Relaxed point defects in TlRbIn2Te4 (P4/mcc)

Each is one defect in a periodic cell, named by the atoms that it adds and removes. Nearby atoms may have rearranged, and its site needn't be the most stable one. Unless it was free, the lattice is the bulk crystal's, which may come from another functional.

Te in place of one Rb atom (In12Rb5Te25Tl6, charge +1), relaxed in r2SCAN+rVV10:
48
Lattice="0 8.6646 7.3063 8.6646 0 7.3063 8.6646 8.6646 -7.3063" pbc="T T T"
Tl 8.668 8.599 -5.486
Te 7.201 5.979 -3.657
Te 10.077 11.274 -3.58
Rb 4.307 4.356 -2.439
In 13.002 8.636 -1.8
Tl 8.65 8.686 -1.785
In 8.671 12.944 -1.784
Te 10.058 5.9 0.005
Te 11.427 10.148 -0.005
Te 7.181 11.374 0.039
Te 10.125 14.542 0.027
Te 5.766 7.032 0.159
Te 2.867 1.67 0.262
Te 4.273 4.332 0.783
Rb 13.004 12.957 1.714
Tl 8.736 8.682 1.809
In 12.994 8.661 1.824
In 8.632 4.443 1.948
In 4.238 8.674 1.916
In 8.634 12.987 1.856
Te 11.335 7.22 3.603
Te 5.94 10.12 3.641
Te 5.994 1.414 3.724
Te 14.541 10.049 3.731
Te 10.031 11.385 3.735
Te 11.427 15.831 3.67
Te 2.661 7.335 3.801
Te 7.326 6.031 3.858
Rb 4.322 4.351 4.978
Rb 12.97 12.963 5.384
In 8.802 4.304 5.547
In 12.91 8.562 5.508
In 8.544 13.013 5.52
In 4.315 8.811 5.55
Tl 8.56 8.757 5.568
Te 7.22 2.769 7.295
Te 5.849 7.165 7.267
Te 11.393 10.111 7.322
Te 14.574 15.818 7.324
Te 7.025 11.509 7.504
Te 10.313 5.812 7.559
Rb 12.967 12.985 8.904
Tl 8.658 8.616 9.111
In 4.443 8.603 9.236
In 8.623 4.205 9.252
Te 10.083 11.349 10.921
Te 7.207 5.891 10.998
Tl 8.536 8.637 12.837

Te in place of one Rb atom (In12Rb5Te25Tl6, charge +3), relaxed in r2SCAN+rVV10:
48
Lattice="0 8.6646 7.3063 8.6646 0 7.3063 8.6646 8.6646 -7.3063" pbc="T T T"
Tl 8.462 8.5 -5.436
Te 10.033 11.394 -3.723
Te 7.201 5.923 -3.64
Rb 4.4 4.366 -1.831
In 12.855 8.752 -1.848
In 8.645 13.312 -1.768
Tl 8.502 8.529 -1.705
Te 7.336 11.501 -0.095
Te 10.137 5.941 0.001
Te 11.375 10.206 0.02
Te 10.189 14.741 0.029
Te 2.793 1.384 0.059
Te 5.916 7.122 0.051
Te 3.511 3.535 1.79
In 4.428 8.712 1.816
In 13.014 8.738 1.812
In 8.707 13.044 1.843
Rb 12.969 12.953 1.823
In 8.649 4.412 1.86
Tl 8.805 8.593 1.85
Te 5.656 1.638 3.444
Te 6.022 10.232 3.623
Te 2.854 7.243 3.681
Te 11.493 7.23 3.661
Te 14.614 10.195 3.651
Te 10.153 11.432 3.661
Te 11.351 15.818 3.676
Te 7.299 5.96 3.788
Rb 4.33 4.393 5.418
In 4.66 8.592 5.364
Tl 8.818 8.828 5.409
In 8.785 4.27 5.481
In 13.081 8.657 5.498
In 8.675 12.992 5.513
Rb 12.995 13.025 5.478
Te 7.173 2.698 7.207
Te 14.537 15.946 7.194
Te 6.05 7.114 7.284
Te 11.513 10.183 7.317
Te 7.172 11.453 7.384
Te 10.338 5.662 7.56
Tl 8.858 8.829 9.008
In 8.342 4.317 9.116
In 4.389 8.323 9.147
Rb 13.053 13.074 9.1
Te 7.16 6.05 10.93
Te 10.203 11.422 10.909
Tl 8.503 8.784 12.615

Te in place of one Rb atom (In12Rb5Te25Tl6, charge -1, atomic moments summing to 1.2 μB), loosely relaxed in r2SCAN+rVV10:
48
Lattice="0 8.6646 7.3063 8.6646 0 7.3063 8.6646 8.6646 -7.3063" pbc="T T T"
Tl 8.701 8.605 -5.504
Te 10.059 11.318 -3.659
Te 7.196 5.898 -3.619
In 13.023 8.612 -1.835
Tl 8.592 8.686 -1.846
In 8.63 12.931 -1.842
Rb 4.308 4.343 -1.738
Te 2.673 1.469 0.04
Te 10.1 5.886 0.015
Te 5.956 7.233 -0.016
Te 11.432 10.117 -0.028
Te 7.173 11.389 0.027
Te 10.098 14.539 -0.034
Te 4.341 4.319 1.749
Rb 12.993 12.986 1.729
In 4.34 8.633 1.831
Tl 8.707 8.613 1.839
In 12.99 8.651 1.819
In 8.647 12.995 1.831
In 8.594 4.343 1.855
Te 2.679 7.217 3.623
Te 14.551 10.154 3.628
Te 10.134 11.382 3.624
Te 11.441 15.825 3.629
Te 5.93 1.426 3.662
Te 7.201 6.007 3.661
Te 11.436 7.186 3.668
Te 5.852 10.129 3.692
Rb 4.297 4.315 5.29
In 8.654 4.421 5.485
In 4.208 8.668 5.483
Tl 8.58 8.676 5.51
In 13.005 8.681 5.486
In 8.675 12.939 5.485
Rb 12.97 12.986 5.475
Te 7.203 2.77 7.27
Te 10.082 5.979 7.34
Te 5.843 7.182 7.259
Te 11.423 10.139 7.329
Te 7.215 11.37 7.323
Te 14.573 15.808 7.325
In 8.677 4.308 9.134
Tl 8.663 8.647 9.143
In 4.331 8.69 9.123
Rb 12.983 12.979 9.195
Te 7.183 5.889 10.954
Te 10.093 11.441 10.98
Tl 8.642 8.714 12.763

Te in place of one Rb atom (In12Rb5Te25Tl6, charge -3), relaxed in r2SCAN+rVV10:
48
Lattice="0 8.6646 7.3063 8.6646 0 7.3063 8.6646 8.6646 -7.3063" pbc="T T T"
Tl 8.671 8.506 -5.459
Te 7.227 5.871 -3.6
Te 10.056 11.342 -3.614
In 13.589 8.66 -1.971
Tl 8.84 8.682 -1.875
In 8.561 12.9 -1.832
Rb 4.345 4.292 -1.599
Te 2.511 1.403 -0.132
Te 6.027 7.214 -0.055
Te 11.554 10.085 -0.119
Te 10.051 14.513 -0.041
Te 10.183 5.897 0.08
Te 7.159 11.342 0.07
Rb 12.96 13.005 1.727
In 8.551 4.352 1.847
In 4.383 8.563 1.8
Tl 8.856 8.666 1.764
In 13.034 8.652 1.767
Te 4.388 4.21 1.883
In 8.651 12.953 1.851
Te 5.643 2.071 3.122
Te 2.615 7.26 3.571
Te 14.586 10.196 3.603
Te 10.236 11.397 3.616
Te 11.478 15.873 3.642
Te 7.287 6.08 3.693
Te 11.499 7.209 3.696
Te 5.874 10.086 3.675
Rb 4.247 4.455 5.353
In 4.172 8.648 5.432
In 8.696 4.463 5.507
Tl 8.752 8.7 5.478
In 13.111 8.708 5.473
In 8.794 12.994 5.474
Rb 13 13.046 5.525
Te 7.367 11.353 7.212
Te 7.173 2.813 7.257
Te 5.813 7.242 7.263
Te 11.468 10.114 7.318
Te 10.096 6.001 7.407
Te 14.691 15.585 7.65
In 4.157 8.757 9.051
In 8.68 4.291 9.156
Tl 8.498 8.732 9.246
Rb 12.944 12.897 9.299
Te 7.124 5.881 10.945
Te 10.059 11.438 10.998
Tl 8.351 8.614 12.88

Te in place of one Rb atom (In12Rb5Te25Tl6, charge -2, atomic moments summing to 0.6 μB), relaxed in r2SCAN+rVV10:
48
Lattice="0 8.6646 7.3063 8.6646 0 7.3063 8.6646 8.6646 -7.3063" pbc="T T T"
Tl 8.685 8.514 -5.446
Te 7.229 5.866 -3.609
Te 10.037 11.326 -3.62
In 13.365 8.755 -1.907
Tl 8.723 8.672 -1.84
In 8.587 12.925 -1.838
Rb 4.334 4.268 -1.575
Te 2.527 1.406 -0.089
Te 11.499 10.105 -0.06
Te 10.199 5.914 0.039
Te 5.981 7.176 0
Te 7.177 11.351 0.045
Te 10.057 14.549 -0.041
Rb 12.986 13.011 1.749
In 8.596 4.37 1.825
In 4.348 8.583 1.825
Tl 8.813 8.616 1.789
In 13.026 8.658 1.806
In 8.662 12.963 1.829
Te 4.403 4.123 1.969
Te 5.714 1.966 3.199
Te 2.608 7.234 3.594
Te 14.584 10.161 3.644
Te 10.232 11.395 3.591
Te 7.276 6.063 3.671
Te 11.492 7.181 3.682
Te 5.856 10.099 3.681
Te 11.515 15.887 3.672
Rb 4.237 4.446 5.405
In 4.168 8.652 5.44
In 8.682 4.456 5.493
Tl 8.691 8.712 5.452
In 13.074 8.665 5.501
In 8.816 12.985 5.456
Rb 13.016 13.02 5.517
Te 5.84 7.233 7.243
Te 7.371 11.377 7.209
Te 7.177 2.797 7.25
Te 11.462 10.13 7.326
Te 10.11 5.976 7.382
Te 14.673 15.733 7.484
In 4.203 8.715 9.037
In 8.685 4.289 9.137
Tl 8.606 8.701 9.165
Rb 12.983 12.935 9.257
Te 7.152 5.884 10.937
Te 10.081 11.456 10.981
Tl 8.465 8.715 12.773

Te in place of one Tl atom (In12Rb6Te25Tl5, charge +3), relaxed in r2SCAN+rVV10:
48
Lattice="0 8.6646 7.3063 8.6646 0 7.3063 8.6646 8.6646 -7.3063" pbc="T T T"
Te 7.941 9.14 -5.414
Te 9.89 11.187 -3.863
Te 7.345 6.055 -3.727
In 8.586 12.9 -1.871
Rb 4.379 4.231 -1.818
In 13.06 8.828 -1.839
Tl 8.754 8.587 -1.612
Te 10.072 14.56 -0.135
Te 11.379 10.238 -0.026
Te 7.19 11.361 0.018
Te 2.7 1.369 0.053
Te 10.226 5.942 0.069
Te 5.985 7.083 0.051
Te 14.696 7.402 0.173
Rb 4.339 4.241 1.803
In 8.676 4.324 1.819
In 4.379 8.643 1.822
In 12.687 8.633 1.799
In 8.712 13 1.76
Rb 12.94 13.11 1.81
Tl 8.589 8.654 1.961
Te 5.97 1.527 3.61
Te 2.755 7.137 3.589
Te 14.491 10.092 3.559
Te 10.183 11.428 3.607
Te 7.219 5.851 3.715
Te 11.384 7.07 3.672
Te 5.895 10.091 3.696
Te 11.49 15.903 3.763
Rb 4.295 4.338 5.427
In 8.885 4.313 5.391
In 4.277 8.589 5.494
Tl 8.602 8.726 5.483
In 8.821 13.085 5.452
Rb 13.039 13.051 5.524
In 12.974 8.372 5.57
Te 11.522 10.118 7.232
Te 7.296 11.461 7.213
Te 10.184 5.924 7.281
Te 5.939 7.164 7.292
Te 7.233 2.728 7.357
Tl 8.738 8.7 9.025
In 8.65 4.517 9.122
In 4.376 8.629 9.16
Rb 13.104 12.963 9.166
Te 10.2 11.326 10.88
Te 7.17 5.96 10.976
Tl 8.757 8.65 12.623

Te in place of one Tl atom (In12Rb6Te25Tl5, charge +1), relaxed in r2SCAN+rVV10:
48
Lattice="0 8.6646 7.3063 8.6646 0 7.3063 8.6646 8.6646 -7.3063" pbc="T T T"
Te 8.601 8.62 -6.839
Te 7.189 5.959 -3.552
Te 10.162 11.43 -3.549
Tl 8.661 8.688 -2.1
Rb 4.347 4.343 -1.761
In 12.989 8.739 -1.768
In 8.617 12.982 -1.768
Te 10.146 5.965 0.04
Te 5.951 7.186 0.032
Te 2.674 1.393 0.096
Te 14.599 7.269 0.14
Te 11.412 10.186 0.079
Te 7.198 11.388 0.073
Te 10.026 14.612 0.15
Tl 8.685 8.624 1.702
Rb 4.369 4.33 1.829
In 8.681 4.387 1.864
In 4.39 8.662 1.859
Rb 12.965 12.973 1.901
In 12.959 8.77 1.957
In 8.552 12.961 1.968
Te 2.824 7.112 3.632
Te 5.813 1.532 3.665
Te 11.431 7.206 3.719
Te 14.588 10.166 3.736
Te 10.12 11.402 3.721
Te 15.804 14.512 3.694
Te 7.208 5.896 3.753
Te 5.865 10.132 3.765
Te 11.455 15.822 3.789
Tl 8.639 8.696 5.293
In 8.744 4.276 5.489
In 4.281 8.59 5.517
In 13.018 8.674 5.542
In 8.678 13.024 5.541
Rb 4.316 4.354 5.553
Rb 12.986 12.976 5.578
Te 7.266 2.693 7.393
Te 10.136 5.859 7.357
Te 5.871 7.15 7.361
Te 11.452 10.156 7.378
Te 7.225 11.426 7.372
Tl 8.756 8.651 8.734
In 8.724 4.319 9.239
In 4.306 8.579 9.227
Rb 13.042 13.029 9.187
Te 10.236 11.478 10.927
Tl 8.678 8.689 11.893

Te in place of one Tl atom (In12Rb6Te25Tl5, charge +2, atomic moments summing to 0.6 μB), relaxed in r2SCAN+rVV10:
48
Lattice="0 8.6646 7.3063 8.6646 0 7.3063 8.6646 8.6646 -7.3063" pbc="T T T"
Te 8.634 8.648 -6.975
Te 7.193 5.978 -3.554
Te 10.173 11.396 -3.557
Tl 8.641 8.674 -2.051
Rb 4.344 4.355 -1.77
In 12.954 8.712 -1.755
In 8.654 12.946 -1.754
Te 2.71 1.406 0.116
Te 10.132 5.919 0.084
Te 5.925 7.188 0.069
Te 14.622 7.269 0.114
Te 11.421 10.18 0.091
Te 7.203 11.397 0.08
Te 10.046 14.623 0.125
Tl 8.689 8.621 1.689
Rb 4.359 4.341 1.867
In 8.623 4.348 1.873
In 4.358 8.697 1.862
Rb 12.979 12.982 1.936
In 12.993 8.776 1.96
In 8.553 12.984 1.965
Te 5.861 1.485 3.702
Te 7.182 5.909 3.749
Te 2.769 7.174 3.692
Te 11.447 7.202 3.704
Te 10.124 11.416 3.708
Te 5.873 10.143 3.753
Te 14.608 10.167 3.753
Te 11.429 15.808 3.791
Tl 8.661 8.719 5.231
Rb 4.312 4.343 5.545
In 8.705 4.32 5.504
In 4.326 8.622 5.537
In 13.017 8.667 5.546
In 8.673 13.024 5.536
Rb 12.988 12.985 5.58
Te 10.147 5.881 7.344
Te 7.268 2.712 7.404
Te 5.885 7.137 7.361
Te 11.432 10.164 7.364
Te 7.191 11.414 7.352
Tl 8.73 8.664 8.629
In 8.781 4.327 9.236
In 4.32 8.532 9.244
Rb 13.028 13.007 9.205
Te 7.203 5.874 11.028
Te 10.153 11.405 10.989
Tl 8.654 8.661 11.812

Te in place of one In atom (In11Rb6Te25Tl6, charge +1), relaxed in r2SCAN+rVV10:
48
Lattice="0 8.6646 7.3063 8.6646 0 7.3063 8.6646 8.6646 -7.3063" pbc="T T T"
Tl 8.661 8.519 -5.377
Te 7.17 5.927 -3.62
Te 10.217 11.177 -3.354
Rb 4.303 4.321 -1.841
Tl 8.527 8.604 -1.759
In 13.006 8.639 -1.799
In 8.716 12.913 -1.745
Te 10.116 5.939 -0.014
Te 5.843 7.181 -0.01
Te 11.384 10.15 -0.04
Te 7.159 11.409 0.032
Te 10.094 14.59 0.034
Te 2.735 1.484 0.063
Rb 4.313 4.313 1.837
In 8.631 4.362 1.79
Tl 8.675 8.641 1.815
In 4.306 8.695 1.814
In 12.946 8.67 1.826
Rb 13.001 12.964 1.816
In 8.616 12.993 1.859
Te 7.146 5.961 3.599
Te 2.75 7.199 3.65
Te 14.554 10.13 3.647
Te 5.851 10.173 3.646
Te 10.132 11.409 3.634
Te 5.948 1.462 3.712
Te 11.345 7.216 3.685
Te 11.481 15.804 3.667
In 8.675 4.401 5.355
Tl 8.57 8.785 5.404
Rb 4.335 4.392 5.489
In 4.318 8.685 5.49
In 12.954 8.687 5.476
In 8.683 12.992 5.47
Rb 13.018 13.001 5.485
Te 10.12 6.12 7.05
Te 7.252 2.784 7.252
Te 5.907 7.208 7.303
Te 11.398 10.185 7.306
Te 7.19 11.419 7.286
Te 14.623 15.877 7.321
Te 8.968 4.218 9.08
Tl 8.7 8.747 9.074
Rb 12.972 13.056 9.134
In 4.353 8.664 9.166
Te 7.367 5.783 10.835
Te 10.113 11.41 10.906
Tl 8.769 8.692 12.801

Rb in place of one Te atom (In12Rb7Te23Tl6, charge +1), relaxed in r2SCAN+rVV10:
48
Lattice="0 8.6646 7.3063 8.6646 0 7.3063 8.6646 8.6646 -7.3063" pbc="T T T"
Tl 8.686 8.573 -5.486
Te 7.206 5.916 -3.643
In 8.688 12.968 -2.008
Tl 8.655 8.709 -1.875
Rb 4.393 4.282 -1.847
In 12.928 8.56 -1.801
Te 7.23 11.418 -0.102
Te 10.085 14.544 -0.093
Te 2.773 1.464 -0.007
Te 5.811 7.165 -0.017
Te 11.353 10.076 0.008
Te 10.139 5.952 0.082
Tl 8.732 8.599 1.795
In 13.035 8.668 1.81
In 4.406 8.77 1.838
In 8.625 13 1.775
Rb 12.952 12.984 1.775
Rb 4.484 4.302 1.946
In 8.732 4.419 2.011
Te 1.493 2.683 3.484
Te 2.805 7.2 3.573
Te 14.61 10.176 3.603
Te 10.11 11.44 3.638
Te 11.407 15.784 3.621
Te 5.827 1.429 3.694
Te 11.447 7.251 3.714
Te 5.923 10.215 3.684
Te 7.332 5.88 3.976
Tl 8.45 9.045 5.369
Rb 13.028 13.031 5.417
Rb 4.269 4.314 5.499
In 4.334 8.65 5.464
In 13.053 8.821 5.463
In 8.726 13.07 5.506
In 8.674 4.09 5.844
Te 6.901 2.353 7.287
Rb 10.46 6.862 7.322
Te 5.933 7.193 7.281
Te 11.449 10.253 7.344
Te 14.541 15.754 7.3
Te 7.268 11.526 7.403
In 8.64 4.07 8.786
In 4.32 8.62 9.127
Rb 13.01 13.028 9.148
Tl 8.456 8.984 9.368
Te 7.308 5.83 10.66
Te 10.147 11.382 11.091
Tl 8.577 8.553 12.837

Rb in place of one Te atom (In12Rb7Te23Tl6, charge +3), relaxed in r2SCAN+rVV10:
48
Lattice="0 8.6646 7.3063 8.6646 0 7.3063 8.6646 8.6646 -7.3063" pbc="T T T"
Tl 8.772 8.453 -5.408
Te 7.226 5.99 -3.637
Te 10.255 11.327 -3.583
Rb 4.441 4.32 -1.892
Tl 8.671 8.732 -1.805
In 8.787 13.018 -1.777
In 13.017 8.634 -1.726
Te 2.77 1.565 -0.054
Te 10.253 6.065 -0.045
Te 5.9 7.153 -0.026
Te 11.442 10.159 0.043
Te 7.267 11.419 -0.013
Te 10.164 14.615 0.058
In 8.848 4.528 1.791
In 4.385 8.684 1.796
Tl 8.795 8.725 1.79
In 13.053 8.656 1.804
Rb 12.978 13.049 1.822
Rb 4.473 4.339 1.89
In 8.63 13.015 1.858
In 16.616 12.104 2.436
Te 2.788 7.198 3.584
Te 5.927 10.196 3.594
Te 14.601 10.162 3.633
Te 10.188 11.469 3.647
Te 5.885 1.49 3.707
Te 11.46 7.233 3.673
Te 11.544 15.888 3.657
Te 7.332 5.944 3.762
In 7.902 3.44 4.826
Tl 8.562 9.141 5.34
In 4.345 8.723 5.409
Rb 4.269 4.432 5.527
In 12.984 8.662 5.529
Rb 13.072 13.005 5.482
In 8.786 13.133 5.459
Rb 9.511 6.096 7.238
Te 7.08 2.52 7.292
Te 5.934 7.266 7.26
Te 11.402 10.134 7.315
Te 7.321 11.57 7.336
Te 14.652 15.832 7.321
In 4.296 8.685 9.04
Rb 13.064 13.046 9.079
Tl 8.575 9.023 9.235
Te 7.306 5.878 10.897
Te 10.242 11.383 10.858
Tl 8.822 8.452 12.831

Rb in place of one Te atom (In12Rb7Te23Tl6, charge -1), relaxed in r2SCAN+rVV10:
48
Lattice="0 8.6646 7.3063 8.6646 0 7.3063 8.6646 8.6646 -7.3063" pbc="T T T"
Tl 8.645 8.809 -5.488
Te 7.186 5.903 -3.627
Te 10.149 11.296 -3.563
Rb 4.253 4.217 -1.902
Tl 8.733 8.753 -1.865
In 8.66 12.976 -1.882
In 12.955 8.591 -1.803
Te 2.722 1.457 0.001
Te 10.106 5.856 0.03
Te 5.797 7.101 -0.033
Te 11.406 10.089 0.043
Te 7.204 11.381 0.001
Te 10.108 14.547 -0.004
Tl 8.649 8.432 1.766
In 4.37 8.698 1.836
In 13.074 8.678 1.822
In 8.641 12.983 1.821
Rb 13.03 12.978 1.816
Rb 4.338 4.208 1.889
In 8.655 4.263 1.909
Te 7.166 5.878 3.623
Te 2.727 7.114 3.563
Te 14.656 10.201 3.607
Te 11.402 15.803 3.645
Te 5.863 1.426 3.659
Te 11.47 7.224 3.673
Te 5.857 10.153 3.688
Te 10.097 11.363 3.652
Te 15.768 14.578 3.76
Tl 8.351 8.842 5.316
In 13.12 8.794 5.423
Rb 4.35 4.263 5.514
In 4.221 8.597 5.456
In 8.66 12.98 5.483
Rb 12.978 13.003 5.452
In 9.013 4.329 5.638
Rb 10.666 6.883 7.201
Te 5.867 7.152 7.246
Te 7.189 2.666 7.336
Te 11.495 10.213 7.281
Te 7.173 11.389 7.296
Te 14.564 15.796 7.309
In 8.895 4.521 8.999
In 4.308 8.615 9.119
Rb 13.006 13.019 9.13
Tl 8.422 8.656 9.357
Te 10.117 11.143 10.774
Tl 8.512 8.734 12.884

Rb in place of one Te atom (In12Rb7Te23Tl6, charge -3), relaxed in r2SCAN+rVV10:
48
Lattice="0 8.6646 7.3063 8.6646 0 7.3063 8.6646 8.6646 -7.3063" pbc="T T T"
Tl 8.642 8.85 -5.501
Te 7.198 5.891 -3.764
Te 10.113 11.394 -3.712
Rb 4.407 4.267 -1.916
In 8.654 12.975 -1.926
In 12.935 8.623 -1.805
Tl 8.584 8.736 -1.798
Te 5.867 7.159 -0.055
Te 7.158 11.39 -0.094
Te 10.12 14.555 -0.104
Te 2.796 1.488 -0.041
Te 11.347 10.104 0.022
Te 10.098 5.914 0.062
In 13.004 8.678 1.831
In 8.757 12.886 1.77
Rb 12.958 12.958 1.806
Rb 4.439 4.313 1.899
Tl 8.436 8.392 1.905
In 4.135 9.051 1.888
In 8.716 4.25 1.951
Te 5.864 1.407 3.64
Te 14.617 10.218 3.572
Te 11.359 15.85 3.632
Te 2.681 7.008 3.745
Te 11.48 7.197 3.691
Te 10.125 11.341 3.748
Te 7.299 5.814 3.776
Te 15.659 14.599 3.812
Te 6.081 10.143 3.868
In 4.298 8.579 5.404
Rb 4.366 4.225 5.498
In 13.126 8.825 5.46
In 8.635 13.071 5.465
Rb 12.935 13.098 5.461
Tl 8.414 8.88 5.567
In 9.256 4.245 5.708
Te 11.267 10.401 6.868
Te 7.218 2.714 7.292
Rb 10.871 6.93 7.307
Te 5.848 7.108 7.293
Te 7.212 11.454 7.342
Te 14.523 15.817 7.321
In 8.752 4.714 8.944
In 4.287 8.623 9.101
Rb 13.007 12.896 9.099
Tl 8.403 8.367 9.385
Te 10.194 11.086 10.76
Tl 8.594 8.705 12.874

Rb in place of one Te atom (In12Rb7Te23Tl6, charge +2, atomic moments summing to 0.6 μB), relaxed in r2SCAN+rVV10:
48
Lattice="0 8.6646 7.3063 8.6646 0 7.3063 8.6646 8.6646 -7.3063" pbc="T T T"
Tl 8.764 8.535 -5.409
Te 7.241 5.998 -3.638
Te 10.315 11.34 -3.478
Rb 4.461 4.326 -1.886
Tl 8.707 8.742 -1.803
In 8.806 13.078 -1.759
In 13.044 8.638 -1.743
Te 2.748 1.56 -0.061
Te 10.291 6.072 -0.076
Te 5.903 7.133 0.022
Te 11.489 10.169 0.048
Te 7.29 11.441 -0.009
Te 10.181 14.66 0.092
In 8.871 4.547 1.756
In 4.355 8.67 1.8
Tl 8.774 8.709 1.773
In 13.063 8.666 1.831
Rb 13.023 13.029 1.836
Rb 4.433 4.305 1.877
In 8.656 13.025 1.861
In 16.605 12.029 2.545
Te 5.877 1.445 3.625
Te 7.285 6.011 3.615
Te 2.747 7.2 3.589
Te 11.44 7.196 3.638
Te 5.914 10.179 3.594
Te 10.193 11.455 3.648
Te 14.586 10.123 3.722
Te 11.512 15.87 3.682
In 7.799 3.472 4.711
In 4.317 8.718 5.407
Tl 8.56 9.093 5.358
Rb 4.298 4.44 5.525
In 12.979 8.595 5.533
Rb 13.098 13.004 5.481
In 8.798 13.131 5.455
Rb 9.339 5.92 7.238
Te 5.909 7.249 7.229
Te 7.177 2.658 7.281
Te 11.395 10.113 7.299
Te 7.343 11.56 7.323
Te 14.672 15.855 7.341
In 4.27 8.653 9.036
Rb 13.077 13.03 9.066
Tl 8.686 9.004 9.238
Te 7.321 5.908 10.919
Te 10.248 11.449 10.859
Tl 8.736 8.546 12.859

Rb in place of one Te atom (In12Rb7Te23Tl6, charge -2, atomic moments summing to 0.6 μB), relaxed in r2SCAN+rVV10:
48
Lattice="0 8.6646 7.3063 8.6646 0 7.3063 8.6646 8.6646 -7.3063" pbc="T T T"
Tl 8.631 8.855 -5.498
Te 7.192 5.929 -3.698
Te 10.124 11.392 -3.674
Rb 4.367 4.25 -1.921
In 8.657 12.992 -1.903
In 12.945 8.612 -1.809
Tl 8.708 8.787 -1.84
Te 10.122 14.56 -0.056
Te 2.764 1.498 -0.027
Te 5.818 7.153 -0.019
Te 11.379 10.101 0.032
Te 7.197 11.397 -0.04
Te 10.095 5.902 0.059
In 13.059 8.683 1.819
In 4.232 8.87 1.841
In 8.689 12.97 1.8
Rb 12.99 12.98 1.806
Rb 4.429 4.281 1.919
Tl 8.528 8.401 1.871
In 8.71 4.249 1.953
Te 2.698 7.054 3.638
Te 14.641 10.22 3.605
Te 11.373 15.839 3.635
Te 5.872 1.416 3.652
Te 11.481 7.208 3.667
Te 5.954 10.148 3.748
Te 10.105 11.38 3.699
Te 7.296 5.821 3.773
Te 15.667 14.602 3.829
In 4.252 8.594 5.423
In 13.112 8.803 5.428
Rb 4.35 4.256 5.506
Tl 8.422 8.919 5.469
Rb 12.929 13.043 5.465
In 8.648 13.051 5.481
In 9.206 4.197 5.712
Te 11.358 10.303 7.081
Rb 10.768 6.874 7.223
Te 7.18 2.688 7.317
Te 5.863 7.144 7.263
Te 7.209 11.435 7.323
Te 14.548 15.804 7.3
In 8.75 4.672 8.97
In 4.293 8.633 9.107
Rb 13.003 12.96 9.109
Tl 8.395 8.441 9.382
Te 10.179 11.079 10.752
Tl 8.553 8.737 12.879

Rb in place of one In atom (In11Rb7Te24Tl6, charge -2), relaxed in r2SCAN+rVV10:
48
Lattice="0 8.6646 7.3063 8.6646 0 7.3063 8.6646 8.6646 -7.3063" pbc="T T T"
Tl 8.717 8.788 -5.473
Te 7.21 5.952 -3.63
Te 10.302 11.213 -3.274
Rb 4.349 4.324 -1.867
In 8.665 13.015 -1.865
In 13.011 8.713 -1.803
Tl 8.711 8.775 -1.778
Te 2.737 1.492 -0.027
Te 10.119 5.904 0.017
Te 5.913 7.169 0.005
Te 10.123 14.609 0.04
Te 11.469 10.165 0.095
Te 7.205 11.429 0.052
Rb 4.26 4.301 1.806
In 8.641 4.306 1.823
In 4.319 8.648 1.8
Tl 8.707 8.653 1.825
In 8.663 13.034 1.832
Rb 13.106 13.01 1.837
In 13.08 8.719 1.869
Te 5.866 1.467 3.572
Te 7.184 5.917 3.606
Te 2.739 7.162 3.607
Te 11.482 7.224 3.609
Te 5.863 10.127 3.634
Te 10.152 11.43 3.631
Te 11.452 15.863 3.664
Te 14.615 10.192 3.754
Te 15.657 14.767 4.027
Tl 8.719 8.595 5.442
In 8.656 4.306 5.491
Rb 4.3 4.367 5.468
In 4.284 8.657 5.451
In 12.999 8.653 5.492
In 8.673 12.991 5.473
Rb 12.948 13.011 5.529
Te 6.999 2.554 6.902
Te 10.261 6.09 6.941
Te 5.899 7.17 7.228
Te 11.411 10.143 7.307
Te 7.205 11.388 7.28
Te 14.575 15.887 7.354
Rb 8.621 4.283 9.136
In 4.336 8.653 9.088
Rb 13.009 13.024 9.132
Tl 8.653 8.415 9.16
Te 10.13 11.389 10.899
Tl 8.583 8.672 12.771

Rb in place of one In atom (In11Rb7Te24Tl6, charge -1, atomic moments summing to 0.6 μB), relaxed in r2SCAN+rVV10:
48
Lattice="0 8.6646 7.3063 8.6646 0 7.3063 8.6646 8.6646 -7.3063" pbc="T T T"
Tl 8.723 8.625 -5.491
Te 7.19 5.937 -3.627
Te 10.353 11.194 -2.95
Rb 4.337 4.303 -1.886
Tl 8.558 8.635 -1.775
In 13.064 8.641 -1.833
In 8.6 13.09 -1.763
Te 2.716 1.489 -0.007
Te 10.106 5.926 0.004
Te 5.865 7.188 -0.024
Te 11.407 10.142 -0.048
Te 7.172 11.434 0.075
Te 10.136 14.626 0.093
Rb 4.313 4.313 1.791
In 8.641 4.313 1.806
In 4.282 8.661 1.792
Tl 8.632 8.652 1.821
Rb 13.116 12.992 1.81
In 13.091 8.726 1.852
In 8.664 13.011 1.855
Te 5.872 1.471 3.586
Te 7.189 5.935 3.584
Te 2.732 7.153 3.608
Te 11.421 7.284 3.623
Te 5.843 10.12 3.624
Te 10.15 11.415 3.641
Te 14.624 10.207 3.72
Te 11.456 15.849 3.652
Te 15.715 14.709 3.919
Tl 8.643 8.671 5.442
In 8.626 4.298 5.468
Rb 4.393 4.443 5.489
In 4.281 8.653 5.455
In 12.978 8.723 5.479
In 8.678 12.987 5.475
Rb 12.958 13.02 5.53
Te 10.265 6.116 6.838
Te 7.039 2.593 6.982
Te 5.907 7.194 7.235
Te 11.386 10.176 7.305
Te 7.199 11.391 7.274
Te 14.611 15.885 7.349
Tl 8.661 8.458 9.14
In 4.334 8.658 9.091
Rb 12.971 13.046 9.13
Rb 8.986 4.156 9.177
Te 10.116 11.386 10.888
Tl 8.577 8.719 12.735
